Relaxed point defects in NaYS2 (R-3m)

Each is one defect in a periodic cell, named by the atoms that it adds and removes. Nearby atoms may have rearranged, and its site needn't be the most stable one. Unless it was free, the lattice is the bulk crystal's, which may come from another functional.

P in place of one S atom (Na12PS23Y12, charge +3), loosely relaxed in r2SCAN+rVV10:
48
Lattice="-7.9226 2.287 -6.5685 -1.9806 -8.0047 -6.5685 -9.9032 1.1435 6.5685" pbc="T T T"
Y -10.099 -2.935 -9.924
P -9.252 -5.329 -9.353
S -6.034 -5.794 -8.313
S -8.014 -2.298 -8.305
S -11.968 -2.234 -8.269
Na -15.753 -4.653 -6.625
Na -12.019 -4.481 -6.458
Na -13.955 -1.195 -6.508
Na -9.943 -1.157 -6.548
Na -7.832 -4.511 -6.435
S -7.931 -6.873 -4.799
S -9.924 -3.433 -4.799
S -5.926 -3.429 -4.771
S -11.946 -0.039 -4.827
S -3.878 -6.862 -4.684
S -13.955 -3.437 -4.74
S -7.897 0.034 -4.718
S -18.083 -3.573 -4.492
Y -5.649 0.722 -3.381
Y -10.069 1.034 -3.409
Y -13.802 -5.735 -3.271
Y -9.903 -5.716 -3.259
Y -5.997 -5.723 -3.25
Y -11.92 -2.326 -3.258
Y -7.953 -2.341 -3.257
Y -3.957 -2.278 -3.268
Y -13.906 1.135 -3.258
Y -15.837 -2.279 -3.153
S -9.893 -1.097 -1.788
S -11.825 2.268 -1.789
S -11.892 -4.576 -1.719
S -7.955 -4.594 -1.711
S -13.878 -1.151 -1.739
S -5.944 -1.238 -1.707
S -1.997 -1.148 -1.744
S -15.845 2.284 -1.722
Na -11.793 0.057 -0.08
Na -13.878 -3.396 -0.015
Na -9.928 -3.316 -0.047
Na -15.82 -0.03 -0.015
Na -3.993 -0.027 0.023
Na -0.069 -0.045 -0.035
Na -7.91 -0.164 0.109
S -11.861 -2.08 1.639
S -13.684 1.067 1.639
S -7.968 -2.356 1.83
S -9.857 1.174 1.754
Y -9.885 -1.071 3.298
